Relaxed structures from a DFT study of interstitial H near the interface of amorphous Al2O3 on amorphous In3GaZn2O8

They can include metastable forms and reference structures, such as a clean host or a free molecule. Learned potentials proposed many of the starting structures, and made any amorphous part.

A periodic cell (Al52Ga10HIn30O158Zn20, charge +1), relaxed in r2SCAN:
271
Lattice="11 0 0 0 11 0 0 0 26.1985" pbc="T T T"
O 0.338 10.071 0.211
O 7.54 9.477 0.251
In 8.239 3.519 0.409
In 2.555 3.745 0.643
O 5.543 7.161 0.624
Zn 6.938 0.24 0.816
Zn 3.605 0.338 0.778
O 9.229 5.184 1.01
Ga 5.73 5.272 1.047
In 3.469 7.453 1.102
In 9.396 9.113 1.084
O 5.981 3.195 1.157
O 1.319 7.734 1.164
O 3.854 5.216 1.42
In 0.092 6.032 1.424
Zn 0.048 2.431 1.626
O 9.182 2.239 1.718
O 3.275 9.672 1.738
O 3.297 2.038 1.915
Zn 1.34 9.718 1.955
O 1.042 3.983 2.277
O 5.846 0.113 2.434
O 9.439 7.496 2.414
O 0.863 0.794 2.558
O 8.85 10.526 2.573
Zn 8.457 5.732 2.711
In 5.332 2.125 2.796
O 6.525 5.628 2.758
O 3.944 7.26 3.167
Zn 4.118 5.184 3.416
Ga 10.326 0.105 3.498
Ga 2.338 1.541 3.464
Zn 8.87 2.735 3.538
O 0.564 6.515 3.624
O 0.236 9.444 3.625
In 4.29 9.459 3.562
O 7.163 1.97 3.94
O 9.439 4.512 4.016
Ga 10.189 7.741 4.121
In 7.264 10.7 4.142
O 4.7 3.522 4.218
O 6.153 8.925 4.217
O 3.538 0.367 4.275
In 0.643 4.439 4.321
Zn 2.312 7.122 4.276
O 10.05 1.507 4.611
In 6.407 6.885 4.562
O 2.65 5.293 4.827
O 1.769 2.577 4.881
O 8.534 7.13 5.017
O 2.952 8.712 5.215
Zn 1.186 9.49 5.35
In 6.323 2.872 5.63
O 8.834 10.162 5.574
O 6.847 4.986 5.683
O 10.844 8.107 5.905
Zn 4.302 0.503 6.038
O 6.335 0.492 5.979
In 8.952 5.011 6.055
In 3.161 3.867 6.155
O 0.096 4.83 6.324
O 5.17 6.931 6.275
In 9.162 1.04 6.468
Zn 1.179 1.577 6.502
O 4.527 2.368 6.626
O 8.152 2.952 6.746
In 8.863 8.413 6.837
O 1.231 10.647 6.839
Zn 0.383 6.566 7.058
In 3.873 8.245 7.106
Zn 5.865 5.473 7.314
O 10.64 1.87 7.575
O 4.295 10.301 7.614
O 2.124 2.842 7.711
O 9.355 6.445 7.658
O 1.773 7.762 7.87
O 7.158 8.762 7.998
In 6.417 10.77 7.992
O 4.173 4.714 8.077
Ga 0.911 9.471 8.182
O 8.338 0.55 8.372
In 3.993 2.569 8.702
In 7.789 2.772 8.837
O 10.159 9.177 8.796
O 5.941 1.712 8.92
O 6.83 4.833 8.926
In 0.403 3.034 9.065
O 4.359 8.01 9.214
Zn 8.648 5.599 9.25
O 9.468 3.853 9.67
Zn 2.267 7.509 9.809
O 1.776 9.693 9.809
In 3.896 10.115 9.805
In 6.541 8.13 9.883
O 3.248 1.119 10.029
In 4.816 5.238 10.032
In 9.302 0.057 10.123
Ga 10.147 8.045 10.334
O 6.012 10.163 10.257
O 10.827 1.397 10.44
O 1.862 3.728 10.376
O 8.492 7.189 10.422
O 0.527 6.905 10.613
Zn 1.466 0.449 10.675
O 4.671 3.287 10.756
Zn 5.998 1.739 10.914
O 7.976 1.659 10.855
O 3.202 6.317 11.048
O 6.002 6.51 11.197
Ga 3.007 2.711 11.54
O 9.841 9.508 11.514
In 9.323 2.913 11.779
In 1.463 5.303 11.831
O 3.662 9.497 11.936
Zn 7.869 6.351 12.16
O 2.095 1.274 12.339
In 4.46 7.476 12.326
O 10.868 4.033 12.407
Zn 5.516 10.34 12.382
O 7.92 4.452 12.54
O 5.334 1.198 12.635
O 2.963 4.065 12.816
O 6.181 8.622 12.755
H 5.476 3.798 13.033
O 10.008 1.437 13.34
Ga 9.902 8.928 13.286
O 8.638 7.566 13.511
Ga 0.83 1.434 13.623
In 2.45 9.495 13.634
O 0.612 8.377 13.711
O 5.617 3.728 13.993
O 0.972 5.645 14.034
O 3.347 7.549 14.005
Al 10.983 4.223 14.135
Ga 6.016 1.663 14.258
Al 7.635 4.151 14.253
Zn 3.666 4.353 14.482
O 7.687 2.396 14.572
In 7.119 8.68 14.585
O 1.292 10.947 14.597
O 0.957 2.89 14.742
O 6.431 10.706 14.732
O 9.375 9.903 14.807
O 9.429 4.528 14.921
Al 0.764 7.094 14.931
In 9.162 1.051 15.256
O 7.219 5.602 15.298
O 3.07 9.406 15.713
O 10.199 7.246 15.82
Al 3.627 7.652 15.841
O 4.032 5.765 15.863
Al 8.927 5.983 15.875
O 5.617 7.699 15.909
O 5.258 1.6 16.008
O 1.909 6.915 16.235
O 3.004 3.544 16.29
Al 9.763 8.944 16.302
Al 1.824 10.53 16.287
Al 6.183 0.116 16.44
Al 5.749 5.873 16.36
Al 1.202 2.649 16.518
O 8.062 8.458 16.596
O 10.382 2.091 16.698
Al 2.329 5.223 16.712
O 7.891 0.38 16.881
O 2.047 1.157 16.894
O 0.27 9.726 16.939
Al 4.524 2.883 17.005
O 0.633 4.337 17.024
O 5.722 4.194 17.18
Al 9.768 3.601 17.424
O 5.486 9.832 17.397
O 8.866 5.169 17.451
Al 6.523 8.266 17.483
O 8.029 2.903 17.85
O 6.607 6.415 17.937
O 3.849 7.751 17.859
Al 7.252 4.484 18.085
O 2.578 10.265 18.214
Al 7.921 1.263 18.407
Al 4.071 9.405 18.352
O 4.169 2.071 18.497
O 2.533 5.319 18.458
Al 2.51 1.145 18.74
Al 0.817 9.641 18.684
O 1.409 2.607 18.812
Al 2.695 6.982 18.958
O 6.431 0.631 19.143
Al 1.096 4.4 19.117
O 10.181 3.526 19.202
O 1.312 8.021 19.167
O 6.805 8.557 19.238
O 10.138 9.125 19.29
O 9.321 0.927 19.425
O 0.016 5.781 19.451
O 0.786 0.242 19.562
Al 10.875 1.885 19.568
Al 7.191 6.827 19.689
O 7.484 4.784 19.846
Al 10.645 7.467 19.92
Al 5.047 1.575 19.993
Al 9.413 5.071 19.984
O 8.903 6.841 20.038
O 4.507 9.385 20.14
Al 6.351 10.009 20.293
Al 9.459 10.378 20.288
O 3.321 0.902 20.425
O 3.405 6.809 20.558
O 1.813 4.343 20.915
O 5.903 6.418 20.863
O 5.904 2.864 20.972
O 7.942 10.238 21.071
O 0.426 1.932 21.295
Al 6.108 4.667 21.323
Al 4.801 7.791 21.303
O 5.55 0.394 21.385
Al 0.938 0.217 21.487
Al 3.766 10.497 21.497
O 0.125 7.45 21.635
O 2.048 9.839 21.55
O 9.815 4.659 21.652
Al 2.921 5.528 21.659
O 10.391 10.433 21.757
O 6.143 8.812 21.963
Al 1.356 3.124 22.11
O 4.34 4.598 22.207
Al 6.489 1.701 22.313
Al 1.672 8.179 22.401
Al 0.088 5.781 22.548
O 3.602 8.302 22.588
O 8.15 2.303 22.697
Al 7.526 9.594 22.663
O 7.157 4.873 22.828
O 1.866 6.332 22.822
O 2.746 2.436 23.015
Al 8.789 4.101 22.986
O 3.96 10.931 23.303
O 1.002 0.439 23.444
O 0.621 4.074 23.35
Al 10.416 10.009 23.45
Al 4.124 3.424 23.522
O 8.944 8.912 23.482
O 7.001 0.098 23.571
O 5.566 2.406 23.692
O 9.793 5.899 23.792
Al 2.635 0.883 23.895
O 0.713 8.821 23.871
O 4.963 6.437 24.08
Al 6.513 5.768 24.239
Al 4.104 7.909 24.217
Al 8.523 1.513 24.271
Al 9.206 7.389 24.434
Al 5.386 10.803 24.36
O 9.811 0.332 24.582
O 9.317 3.365 24.609
O 5.348 9.098 24.823
O 7.511 7.119 24.851
Al 0.042 3.866 24.979
O 3.986 3.396 25.305
Al 0.513 0.616 25.372
O 2.779 8.046 25.352
O 2.332 0.632 25.571
Al 5.663 2.59 25.596
O 6.562 4.605 25.576
Al 0.986 8.411 25.631
O 7.437 1.787 25.662
O 5.167 0.767 25.837
O 10.229 7.775 25.812
Al 6.511 8.216 25.837
O 0.44 2.344 25.867
O 0.999 4.966 25.977

A periodic cell (Al52Ga10HIn30O158Zn20, charge +1), relaxed in r2SCAN:
271
Lattice="11 0 0 0 11 0 0 0 26.1985" pbc="T T T"
O 7.535 9.474 0.248
O 0.332 10.066 0.209
In 8.243 3.516 0.391
In 2.547 3.737 0.642
O 5.544 7.156 0.633
Zn 6.934 0.238 0.809
Zn 3.6 0.328 0.77
O 9.22 5.178 1.02
Ga 5.727 5.264 1.049
In 3.466 7.445 1.1
In 9.394 9.112 1.074
O 5.969 3.191 1.156
O 1.316 7.729 1.167
O 3.848 5.21 1.416
In 0.084 6.028 1.419
Zn 0.044 2.419 1.624
O 9.177 2.233 1.705
O 3.272 9.665 1.734
O 3.293 2.03 1.911
Zn 1.336 9.714 1.953
O 1.038 3.966 2.283
O 5.843 0.106 2.43
O 9.434 7.494 2.404
O 0.857 0.779 2.556
O 8.847 10.524 2.563
Zn 8.448 5.731 2.717
In 5.324 2.118 2.792
O 6.516 5.618 2.764
O 3.943 7.251 3.167
Zn 4.107 5.176 3.408
Ga 10.318 0.092 3.503
Ga 2.33 1.53 3.455
Zn 8.867 2.74 3.518
O 0.556 6.5 3.62
O 0.234 9.434 3.626
In 4.285 9.452 3.556
O 7.16 1.974 3.926
O 9.436 4.509 4.024
Ga 10.187 7.733 4.105
In 7.261 10.694 4.123
O 4.69 3.517 4.222
O 6.145 8.92 4.223
O 3.538 0.362 4.267
In 0.633 4.426 4.329
Zn 2.304 7.112 4.266
O 10.054 1.518 4.592
In 6.387 6.878 4.562
O 2.636 5.282 4.82
O 1.772 2.563 4.879
O 8.526 7.118 4.999
O 2.939 8.703 5.204
Zn 1.173 9.476 5.356
O 8.857 10.167 5.534
In 6.328 2.867 5.62
O 6.84 4.982 5.681
O 10.836 8.089 5.896
Zn 4.302 0.487 6.027
O 6.342 0.492 5.958
In 3.18 3.85 6.128
In 8.944 5.009 6.061
O 0.09 4.81 6.348
O 5.151 6.92 6.28
In 9.154 1.05 6.438
Zn 1.199 1.547 6.489
O 4.537 2.35 6.621
O 8.154 2.954 6.744
In 8.86 8.406 6.79
O 1.265 10.626 6.849
Zn 0.368 6.56 7.067
In 3.857 8.254 7.093
Zn 5.87 5.468 7.317
O 10.656 1.823 7.557
O 4.291 10.297 7.607
O 2.133 2.836 7.696
O 9.345 6.447 7.664
O 1.754 7.763 7.875
O 7.142 8.749 7.9
O 4.162 4.699 8.042
In 6.408 10.764 7.966
Ga 0.933 9.481 8.212
O 8.326 0.55 8.332
In 3.999 2.537 8.688
In 7.777 2.773 8.839
O 10.168 9.207 8.817
O 5.943 1.699 8.93
O 6.833 4.814 8.921
In 0.404 3.079 8.976
O 4.332 8.01 9.201
Zn 8.644 5.596 9.273
O 9.481 3.838 9.645
Zn 2.232 7.52 9.812
In 6.501 8.114 9.764
O 1.8 9.673 9.851
In 3.942 10.109 9.859
O 3.249 1.086 9.992
In 4.713 5.236 9.992
In 9.289 10.997 10.05
O 6.067 10.151 10.184
O 10.818 1.37 10.384
O 1.779 3.747 10.395
O 8.456 7.239 10.383
Ga 10.127 8.061 10.353
O 0.486 6.902 10.603
Zn 1.488 0.471 10.66
O 4.627 3.281 10.718
O 7.985 1.649 10.838
Zn 5.969 1.595 10.9
O 3.148 6.33 11.051
O 5.949 6.498 11.084
O 9.841 9.527 11.527
Ga 2.991 2.792 11.553
In 9.545 2.665 11.685
In 1.381 5.329 11.844
O 3.787 9.526 12.011
H 6.916 4.493 12.127
Zn 7.729 6.758 12.184
O 2.099 1.332 12.309
In 4.469 7.458 12.295
O 10.699 4.108 12.411
O 7.744 4.741 12.563
O 5.375 1.186 12.659
O 6.295 8.443 12.74
Zn 5.593 10.284 12.749
O 2.877 4.112 12.845
O 10.086 1.316 13.303
Ga 9.955 9.038 13.326
O 8.757 7.623 13.569
Ga 0.897 1.431 13.656
O 0.649 8.42 13.736
In 2.508 9.475 13.664
O 0.875 5.689 13.996
O 3.409 7.532 14.013
Al 10.906 4.258 14.135
Ga 5.916 2.041 14.172
O 5.688 3.893 14.166
Al 7.53 4.251 14.324
O 7.729 2.446 14.415
Zn 3.843 4.489 14.372
O 1.388 10.96 14.603
O 0.892 2.921 14.72
In 7.151 8.527 14.657
O 6.348 10.462 14.657
O 9.357 4.58 14.908
Al 0.747 7.114 14.941
O 9.426 9.956 14.866
In 9.137 1.094 15.217
O 7.242 5.744 15.36
O 3.097 9.396 15.737
O 5.243 1.594 15.895
O 4.047 5.778 15.902
Al 8.95 6.013 15.94
O 10.217 7.271 15.876
Al 3.642 7.646 15.869
O 5.613 7.707 15.975
O 1.919 6.9 16.209
Al 6.125 0.078 16.281
O 2.996 3.543 16.263
Al 9.784 8.973 16.348
Al 1.856 10.533 16.309
Al 5.752 5.882 16.419
Al 1.208 2.672 16.49
O 10.367 2.099 16.672
Al 2.357 5.211 16.695
O 8.09 8.47 16.66
O 7.805 0.423 16.782
O 2.038 1.176 16.888
Al 4.529 2.882 16.943
O 0.624 4.338 17.025
O 0.304 9.738 16.953
O 5.734 4.191 17.204
Al 9.765 3.586 17.445
O 5.493 9.87 17.402
O 8.873 5.16 17.488
Al 6.53 8.296 17.52
O 8.027 2.896 17.85
O 3.845 7.768 17.876
O 6.609 6.422 17.984
Al 7.254 4.474 18.119
O 2.588 10.286 18.211
Al 7.898 1.236 18.353
O 4.2 2.053 18.443
O 2.532 5.323 18.449
Al 4.082 9.425 18.356
Al 2.529 1.169 18.722
Al 0.829 9.646 18.695
O 1.412 2.608 18.823
Al 2.698 6.982 18.963
Al 1.101 4.401 19.111
O 6.454 0.627 19.176
O 10.179 3.515 19.214
O 1.319 8.025 19.176
O 6.806 8.573 19.267
O 10.138 9.119 19.277
O 9.319 0.9 19.363
O 0.017 5.778 19.451
O 0.784 0.237 19.574
Al 10.874 1.874 19.564
Al 7.195 6.838 19.713
O 7.49 4.779 19.874
Al 10.649 7.466 19.921
Al 5.061 1.584 19.967
Al 9.416 5.069 19.991
O 8.908 6.842 20.052
O 4.508 9.399 20.147
Al 6.355 10.031 20.308
Al 9.456 10.374 20.274
O 3.339 0.925 20.4
O 3.411 6.808 20.561
O 1.816 4.344 20.914
O 5.909 6.429 20.886
O 5.894 2.877 20.963
O 7.949 10.245 21.084
O 0.413 1.929 21.297
Al 6.108 4.674 21.33
Al 4.8 7.804 21.309
O 5.546 0.409 21.396
Al 0.929 0.215 21.488
Al 3.772 10.528 21.487
O 0.133 7.452 21.635
O 2.06 9.855 21.555
O 9.82 4.657 21.658
Al 2.921 5.529 21.663
O 10.389 10.421 21.749
O 6.137 8.828 21.979
Al 1.352 3.122 22.103
O 4.339 4.6 22.215
Al 6.478 1.721 22.301
Al 1.679 8.181 22.403
Al 0.092 5.78 22.552
O 3.596 8.29 22.596
O 8.143 2.297 22.693
Al 7.531 9.593 22.669
O 7.158 4.868 22.834
O 1.866 6.329 22.826
O 2.742 2.425 23.007
Al 8.788 4.091 22.986
O 3.958 10.931 23.303
O 0.991 0.436 23.445
O 0.627 4.07 23.351
Al 10.416 10.002 23.445
Al 4.115 3.42 23.521
O 8.946 8.904 23.484
O 7.012 0.096 23.588
O 5.562 2.408 23.69
O 9.8 5.897 23.796
Al 2.628 0.875 23.892
O 0.716 8.82 23.871
O 4.962 6.432 24.098
Al 6.513 5.762 24.244
Al 4.101 7.903 24.222
Al 8.491 1.476 24.259
Al 9.206 7.383 24.435
Al 5.385 10.798 24.357
O 9.802 0.321 24.579
O 9.314 3.362 24.607
O 5.343 9.095 24.828
O 7.511 7.114 24.855
Al 0.039 3.859 24.974
O 3.976 3.389 25.303
Al 0.504 0.61 25.367
O 2.776 8.04 25.355
O 2.324 0.621 25.568
Al 5.656 2.588 25.596
O 6.559 4.598 25.579
Al 0.985 8.407 25.631
O 7.429 1.784 25.661
O 5.161 0.764 25.834
O 10.23 7.768 25.813
Al 6.507 8.21 25.838
O 0.439 2.337 25.865
O 0.991 4.958 25.98

A periodic cell (Al52Ga10HIn30O158Zn20, charge +1), relaxed in r2SCAN:
271
Lattice="11 0 0 0 11 0 0 0 26.1985" pbc="T T T"
O 0.334 10.07 0.214
O 7.539 9.476 0.253
In 8.24 3.52 0.402
In 2.555 3.749 0.641
O 5.543 7.162 0.622
Zn 6.931 0.237 0.816
Zn 3.598 0.34 0.777
O 9.228 5.185 1.01
Ga 5.731 5.274 1.044
In 3.471 7.458 1.103
In 9.395 9.112 1.084
O 5.979 3.198 1.156
O 1.321 7.736 1.165
O 3.854 5.22 1.418
In 0.09 6.038 1.42
Zn 0.046 2.437 1.626
O 9.18 2.243 1.719
O 3.273 9.676 1.74
O 3.295 2.041 1.917
Zn 1.338 9.716 1.958
O 1.04 3.989 2.276
O 5.844 0.117 2.438
O 9.441 7.499 2.42
O 0.862 0.801 2.557
O 8.851 10.524 2.578
Zn 8.457 5.735 2.708
In 5.332 2.128 2.794
O 6.524 5.633 2.756
O 3.944 7.265 3.17
Zn 4.121 5.19 3.412
Ga 10.328 0.11 3.494
Ga 2.337 1.543 3.467
Zn 8.866 2.738 3.537
O 0.566 6.526 3.63
O 0.242 9.451 3.636
In 4.287 9.463 3.565
O 7.16 1.969 3.948
O 9.437 4.515 4.015
Ga 10.191 7.75 4.13
In 7.265 10.703 4.146
O 4.699 3.527 4.216
O 6.156 8.93 4.205
O 3.529 0.365 4.282
In 0.641 4.448 4.316
Zn 2.314 7.132 4.286
O 10.042 1.506 4.61
In 6.413 6.896 4.556
O 2.653 5.3 4.822
O 1.765 2.579 4.884
O 8.537 7.138 5.026
O 2.961 8.716 5.232
Zn 1.193 9.499 5.361
In 6.315 2.877 5.63
O 8.822 10.162 5.591
O 6.846 4.994 5.666
O 10.846 8.119 5.916
Zn 4.297 0.485 6.047
O 6.326 0.485 5.99
In 3.149 3.87 6.148
In 8.953 5.014 6.053
O 0.1 4.837 6.318
O 5.204 6.977 6.295
In 9.149 1.047 6.466
Zn 1.184 1.582 6.51
O 4.512 2.362 6.608
O 8.139 2.961 6.751
In 8.86 8.416 6.854
O 1.252 10.653 6.858
Zn 0.389 6.571 7.053
In 3.884 8.261 7.135
Zn 5.881 5.492 7.294
O 10.632 1.898 7.547
O 4.283 10.31 7.648
O 2.118 2.861 7.73
O 9.361 6.442 7.66
O 1.792 7.753 7.876
O 4.181 4.727 8.045
In 6.416 10.764 8.005
O 7.179 8.761 8.057
Ga 0.938 9.462 8.191
O 8.333 0.572 8.378
In 4.005 2.572 8.67
In 7.784 2.776 8.848
O 10.182 9.184 8.79
O 5.931 1.733 8.933
O 6.836 4.827 8.906
In 0.373 3.023 9.07
Zn 8.643 5.609 9.248
O 4.342 8.019 9.28
O 9.456 3.859 9.695
Zn 2.322 7.49 9.816
O 1.806 9.662 9.831
In 3.924 10.133 9.876
O 3.188 1.133 10.014
In 4.863 5.242 9.979
In 6.572 8.206 9.988
In 9.267 0.069 10.138
O 6.03 10.248 10.212
Ga 10.163 8.063 10.324
O 10.82 1.379 10.417
O 1.807 3.725 10.421
O 8.517 7.202 10.422
O 0.546 6.917 10.584
Zn 1.397 0.363 10.691
O 4.598 3.298 10.73
Zn 5.972 1.657 10.927
O 7.957 1.667 10.869
O 3.206 6.248 11.101
O 6.015 6.489 11.168
Ga 2.949 2.57 11.406
O 9.873 9.527 11.508
In 9.271 2.928 11.831
In 1.377 5.326 11.793
O 3.712 9.534 12.002
Zn 7.894 6.353 12.137
O 2.052 1.239 12.332
In 4.488 7.487 12.302
O 10.873 3.998 12.425
H 3.91 4.312 12.37
O 7.96 4.495 12.566
O 6.257 8.598 12.633
O 5.272 1.242 12.667
O 3.108 4.008 12.825
Zn 5.515 10.361 12.753
O 10.004 1.424 13.328
Ga 9.921 8.951 13.284
O 8.69 7.561 13.476
Ga 0.812 1.407 13.641
O 0.628 8.35 13.682
In 2.455 9.465 13.655
O 1 5.624 13.982
O 3.407 7.53 14.01
Ga 5.876 2.033 14.194
O 5.646 3.887 14.169
Al 7.512 4.201 14.25
Al 10.982 4.211 14.155
O 7.674 2.409 14.474
Zn 3.818 4.346 14.589
In 7.129 8.523 14.56
O 1.294 10.925 14.601
O 1.013 2.891 14.712
O 6.343 10.476 14.651
O 9.409 9.91 14.805
Al 0.771 7.067 14.905
O 9.454 4.505 14.977
In 9.109 1.063 15.219
O 7.265 5.682 15.324
O 3.072 9.391 15.718
O 10.216 7.235 15.804
O 5.227 1.574 15.926
O 4.041 5.782 15.945
Al 8.964 5.962 15.914
Al 3.639 7.642 15.863
O 5.626 7.688 15.925
O 1.908 6.896 16.209
Al 6.128 0.061 16.283
O 3.029 3.537 16.298
Al 9.779 8.937 16.289
Al 1.826 10.517 16.296
Al 5.773 5.865 16.391
Al 1.215 2.639 16.501
O 10.388 2.081 16.648
O 8.089 8.447 16.602
Al 2.342 5.217 16.727
O 7.811 0.389 16.793
O 2.057 1.15 16.883
O 0.28 9.71 16.945
Al 4.554 2.855 16.994
O 0.65 4.325 17.003
O 5.742 4.176 17.205
Al 9.771 3.581 17.395
O 5.489 9.845 17.384
O 8.88 5.158 17.492
Al 6.546 8.284 17.481
O 8.039 2.879 17.824
O 3.842 7.758 17.865
O 6.616 6.417 17.955
Al 7.268 4.457 18.106
O 2.582 10.26 18.212
Al 7.898 1.225 18.352
Al 4.084 9.411 18.352
O 4.192 2.037 18.478
O 2.528 5.317 18.47
Al 2.521 1.137 18.732
Al 0.819 9.628 18.688
O 1.416 2.594 18.802
Al 2.702 6.979 18.969
Al 1.097 4.386 19.123
O 6.449 0.617 19.171
O 10.188 3.508 19.183
O 1.315 8.01 19.174
O 6.816 8.566 19.238
O 10.141 9.11 19.293
O 9.319 0.894 19.362
Al 10.872 1.867 19.549
O 0.018 5.767 19.451
O 0.787 0.231 19.558
Al 7.195 6.832 19.689
O 7.49 4.758 19.86
Al 10.645 7.454 19.922
Al 5.057 1.561 19.991
Al 9.414 5.056 19.973
O 8.904 6.828 20.039
O 4.513 9.382 20.142
Al 6.359 10.013 20.297
Al 9.455 10.37 20.276
O 3.326 0.898 20.419
O 3.413 6.802 20.566
O 1.817 4.332 20.916
O 5.912 6.414 20.863
O 5.898 2.857 20.973
O 7.947 10.24 21.08
O 0.42 1.925 21.282
Al 6.114 4.661 21.321
Al 4.808 7.787 21.309
O 5.546 0.387 21.397
Al 0.936 0.211 21.477
O 2.049 9.836 21.549
Al 3.768 10.493 21.498
O 9.818 4.649 21.646
O 0.127 7.442 21.636
Al 2.923 5.519 21.662
O 10.39 10.43 21.748
O 6.15 8.806 21.969
Al 1.349 3.113 22.106
O 4.343 4.592 22.211
Al 6.486 1.699 22.311
Al 1.674 8.174 22.401
Al 0.089 5.774 22.545
O 3.603 8.303 22.588
O 8.148 2.296 22.695
Al 7.531 9.591 22.668
O 7.159 4.867 22.828
O 1.868 6.325 22.822
O 2.742 2.427 23.012
Al 8.79 4.092 22.981
O 0.62 4.066 23.348
O 3.955 10.926 23.308
O 0.994 0.435 23.44
Al 10.421 10.012 23.444
Al 4.121 3.415 23.519
O 8.95 8.91 23.484
O 7.006 0.095 23.58
O 5.563 2.398 23.694
O 9.797 5.896 23.789
Al 2.628 0.875 23.892
O 0.714 8.819 23.87
O 4.968 6.442 24.076
Al 6.516 5.767 24.235
Al 4.106 7.911 24.217
Al 8.512 1.5 24.269
Al 9.211 7.387 24.432
Al 5.385 10.804 24.36
O 9.809 0.329 24.582
O 9.314 3.363 24.607
O 5.35 9.1 24.825
O 7.515 7.118 24.85
Al 0.039 3.865 24.976
O 3.984 3.394 25.303
Al 0.506 0.615 25.374
O 2.78 8.047 25.353
O 2.324 0.629 25.57
Al 5.661 2.589 25.597
O 6.561 4.606 25.574
Al 0.987 8.412 25.631
O 7.434 1.786 25.664
O 5.163 0.767 25.84
O 10.231 7.77 25.815
Al 6.513 8.215 25.834
O 0.436 2.344 25.868
O 0.997 4.966 25.975
